Relaxed structures: R-3m NaLuS2(0001) on P63/mmc BN(0001)

6 cells of NaLuS2(0001) on 14 of BN(0001), with [1-100] along [5-4-10]; the film is strained by −1.1% and −1.1% in the plane and +0.9% along its normal. The learned potential PET-MAD placed the film on the substrate, for up to three pairs of terminations. DFT then relaxed up to 6 Å on each side of the interface, with the rest of the substrate held and the rest of the film rigid, and the same atoms of each slab alone.

The interface (84 B, 18 Lu, 84 N, 18 Na and 36 S atoms), relaxed in r2SCAN+rVV10:
240
Lattice="-1.2511 6.5011 0 -11.2603 -2.1671 0 0 0 51.2" pbc="T T F"
N -9.993 -1.444 6.538
B -11.244 -0.722 6.539
B -8.741 -0.722 6.539
B -6.239 -0.722 6.539
N -11.244 0.723 6.538
N -8.742 0.723 6.538
N -6.239 0.723 6.538
N -3.737 0.723 6.538
N -1.235 0.723 6.538
B -9.992 1.445 6.539
B -7.49 1.445 6.539
B -4.988 1.445 6.539
B -2.486 1.445 6.539
N -9.993 2.89 6.538
N -7.49 2.89 6.538
N -4.988 2.89 6.538
N -2.486 2.89 6.538
B -11.244 3.612 6.539
B -8.741 3.612 6.539
B -6.239 3.612 6.539
B -3.737 3.612 6.539
B -1.234 3.612 6.539
N -8.742 5.057 6.538
N -6.239 5.057 6.538
N -3.737 5.057 6.538
N -1.235 5.057 6.538
B -4.988 5.779 6.539
B -2.486 5.779 6.539
B -10.019 -1.454 9.862
N -11.27 -0.732 9.861
N -8.768 -0.731 9.861
N -6.266 -0.732 9.861
B -11.27 0.713 9.862
B -8.768 0.713 9.862
B -6.265 0.713 9.862
B -3.763 0.713 9.862
B -1.261 0.713 9.862
N -10.019 1.436 9.861
N -7.517 1.436 9.861
N -5.014 1.436 9.861
N -2.512 1.436 9.861
B -10.019 2.88 9.862
B -7.516 2.88 9.862
B -5.014 2.88 9.862
B -2.512 2.88 9.862
N -11.27 3.603 9.861
N -8.768 3.603 9.861
N -6.266 3.603 9.861
N -3.763 3.603 9.861
N -1.261 3.603 9.861
B -8.768 5.047 9.862
B -6.265 5.047 9.862
B -3.763 5.047 9.862
B -1.261 5.047 9.862
N -5.014 5.77 9.861
N -2.512 5.77 9.861
N -10.009 -1.445 13.23
N -7.507 -1.445 13.23
B -11.26 -0.722 13.23
B -8.758 -0.722 13.23
B -6.256 -0.722 13.23
B -3.753 -0.722 13.23
N -11.26 0.722 13.23
N -8.758 0.722 13.23
N -6.256 0.722 13.23
N -3.753 0.722 13.23
N -1.251 0.722 13.23
B -10.009 1.445 13.23
B -7.507 1.445 13.23
B -5.005 1.445 13.23
B -2.502 1.445 13.23
N -10.009 2.889 13.23
N -7.507 2.889 13.23
N -5.005 2.889 13.23
N -2.502 2.889 13.23
B -11.26 3.612 13.23
B -8.758 3.612 13.23
B -6.256 3.612 13.23
B -3.753 3.612 13.23
B -1.251 3.612 13.23
N -6.256 5.056 13.23
N -3.753 5.056 13.23
N -1.251 5.056 13.23
B -2.502 5.779 13.23
B -10.009 -1.445 16.466
B -7.507 -1.445 16.466
N -11.26 -0.722 16.466
N -8.758 -0.722 16.466
N -6.256 -0.722 16.466
N -3.753 -0.722 16.466
B -11.26 0.722 16.466
B -8.758 0.722 16.466
B -6.256 0.722 16.466
B -3.753 0.722 16.466
B -1.251 0.722 16.466
N -10.009 1.445 16.466
N -7.507 1.445 16.466
N -5.005 1.445 16.466
N -2.502 1.445 16.466
B -10.009 2.889 16.466
B -7.507 2.889 16.466
B -5.005 2.889 16.466
B -2.502 2.889 16.466
N -11.26 3.612 16.466
N -8.758 3.612 16.466
N -6.256 3.612 16.466
N -3.753 3.612 16.466
N -1.251 3.612 16.466
B -6.256 5.056 16.466
B -3.753 5.056 16.466
B -1.251 5.056 16.466
N -2.502 5.779 16.466
N -9.998 -1.44 19.802
N -7.495 -1.441 19.801
B -11.249 -0.718 19.8
B -8.746 -0.718 19.799
B -6.244 -0.718 19.799
B -3.742 -0.718 19.8
N -11.249 0.726 19.801
N -8.747 0.727 19.799
N -6.245 0.727 19.8
N -3.742 0.726 19.801
N -1.24 0.727 19.803
B -9.998 1.45 19.799
B -7.496 1.449 19.799
B -4.993 1.449 19.8
B -2.491 1.449 19.8
N -9.998 2.894 19.798
N -7.495 2.894 19.799
N -4.994 2.894 19.798
N -2.491 2.894 19.8
B -11.249 3.616 19.8
B -8.747 3.615 19.8
B -6.244 3.616 19.8
B -3.743 3.616 19.8
B -1.24 3.616 19.801
N -6.245 5.061 19.8
N -3.742 5.061 19.8
N -1.24 5.061 19.799
B -2.491 5.783 19.801
B -9.996 -1.448 23.082
N -11.247 -0.717 23.134
N -8.748 -0.718 23.128
N -6.246 -0.713 23.147
N -3.743 -0.714 23.136
B -11.253 0.736 23.125
B -8.75 0.732 23.131
B -6.245 0.735 23.072
B -3.75 0.728 23.076
B -1.24 0.724 23.126
N -10 1.449 23.13
N -7.496 1.45 23.123
N -2.494 1.449 23.145
N -4.995 1.452 23.055
B -9.998 2.895 23.134
B -7.495 2.899 23.145
B -4.995 2.9 23.12
B -2.493 2.903 23.143
N -11.25 3.616 23.09
N -8.748 3.616 23.127
N -6.245 3.619 23.13
N -3.744 3.618 23.131
N -1.242 3.618 23.122
B -8.749 5.053 23.13
B -6.243 5.057 23.148
B -1.24 5.061 23.133
N -2.492 5.786 23.138
B -3.741 5.058 23.153
Na -10.375 -0.708 25.706
Na -6.636 -0.007 25.709
Na -2.86 0.705 25.706
S -8.716 0.76 27.086
S -4.961 1.475 27.078
S -1.21 2.201 27.082
S -11.211 3.609 27.088
S -7.458 4.326 27.09
S -3.702 5.045 27.093
Lu -8.291 -1.455 28.584
Lu -4.537 -0.734 28.582
Lu -0.783 -0.01 28.583
Lu -10.803 1.482 28.58
Lu -7.046 2.202 28.579
Lu -3.295 2.922 28.579
S -10.382 -0.701 30.065
S -6.627 0.02 30.065
S -2.875 0.741 30.065
S -9.127 2.894 30.081
S -5.373 3.616 30.081
S -1.621 4.338 30.081
Na -8.711 0.734 31.88
Na -4.958 1.457 31.88
Na -1.205 2.179 31.88
Na -11.214 3.624 31.88
Na -7.46 4.346 31.88
Na -3.707 5.068 31.88
S -8.294 -1.433 33.682
S -4.541 -0.71 33.682
S -0.788 0.012 33.682
S -10.797 1.457 33.682
S -7.043 2.179 33.682
S -3.29 2.901 33.682
Lu -10.38 -0.71 35.178
Lu -6.626 0.012 35.178
Lu -2.873 0.734 35.178
Lu -9.128 2.901 35.178
Lu -5.375 3.624 35.178
Lu -1.622 4.346 35.178
S -8.711 0.734 36.674
S -4.958 1.456 36.674
S -1.205 2.179 36.674
S -11.214 3.623 36.674
S -7.46 4.346 36.674
S -3.707 5.068 36.674
Na -8.294 -1.433 38.475
Na -4.541 -0.71 38.475
Na -0.788 0.012 38.475
Na -10.797 1.457 38.475
Na -7.043 2.179 38.475
Na -3.29 2.901 38.475
S -10.378 -0.722 40.264
S -6.624 0 40.264
S -2.871 0.723 40.264
S -9.132 2.914 40.256
S -5.378 3.637 40.256
S -1.625 4.359 40.256
Lu -8.718 0.752 41.749
Lu -4.964 1.475 41.749
Lu -1.211 2.197 41.749
Lu -11.213 3.603 41.774
Lu -7.459 4.326 41.774
Lu -3.706 5.048 41.774
S -8.294 -1.437 43.287
S -4.541 -0.715 43.287
S -0.787 0.007 43.287
S -10.798 1.463 43.253
S -7.045 2.185 43.253
S -3.291 2.908 43.253
Na -10.386 -0.683 44.676
Na -6.632 0.039 44.676
Na -2.879 0.762 44.676

The strained slab of R-3m NaLuS2(0001) alone (18 Lu, 18 Na and 36 S atoms), relaxed in r2SCAN+rVV10:
72
Lattice="-1.2511 6.5011 0 -11.2603 -2.1671 0 0 0 32" pbc="T T F"
Na -10.373 -0.732 6.495
Na -6.619 -0.01 6.495
Na -2.866 0.713 6.495
S -8.712 0.747 7.894
S -4.958 1.469 7.894
S -1.205 2.192 7.894
S -11.21 3.617 7.926
S -7.457 4.339 7.926
S -3.704 5.062 7.926
Lu -8.289 -1.452 9.415
Lu -4.536 -0.73 9.414
Lu -0.782 -0.008 9.414
Lu -10.799 1.482 9.393
Lu -7.046 2.204 9.393
Lu -3.292 2.926 9.394
S -10.381 -0.694 10.89
S -6.627 0.029 10.89
S -2.874 0.751 10.89
S -9.124 2.89 10.898
S -5.371 3.612 10.898
S -1.617 4.335 10.898
Na -8.71 0.737 12.7
Na -4.956 1.459 12.7
Na -1.203 2.182 12.7
Na -11.212 3.626 12.7
Na -7.459 4.348 12.7
Na -3.705 5.071 12.7
S -8.293 -1.43 14.502
S -4.539 -0.708 14.502
S -0.786 0.015 14.502
S -10.795 1.459 14.502
S -7.042 2.182 14.502
S -3.288 2.904 14.502
Lu -10.378 -0.708 15.997
Lu -6.624 0.014 15.997
Lu -2.871 0.737 15.997
Lu -9.127 2.904 15.997
Lu -5.373 3.626 15.997
Lu -1.62 4.348 15.997
S -8.71 0.737 17.493
S -4.956 1.459 17.493
S -1.203 2.181 17.493
S -11.212 3.626 17.493
S -7.458 4.348 17.493
S -3.705 5.071 17.493
Na -8.293 -1.43 19.295
Na -4.539 -0.708 19.295
Na -0.786 0.014 19.295
Na -10.795 1.459 19.295
Na -7.041 2.182 19.295
Na -3.288 2.904 19.295
S -10.376 -0.719 21.083
S -6.622 0.003 21.083
S -2.869 0.725 21.083
S -9.13 2.917 21.075
S -5.376 3.639 21.075
S -1.623 4.361 21.075
Lu -8.716 0.755 22.568
Lu -4.962 1.477 22.568
Lu -1.209 2.2 22.568
Lu -11.211 3.606 22.593
Lu -7.457 4.328 22.593
Lu -3.704 5.051 22.593
S -8.292 -1.435 24.106
S -4.539 -0.713 24.106
S -0.786 0.01 24.106
S -10.796 1.465 24.072
S -7.043 2.188 24.072
S -3.289 2.91 24.072
Na -10.384 -0.681 25.495
Na -6.63 0.042 25.495
Na -2.877 0.764 25.495
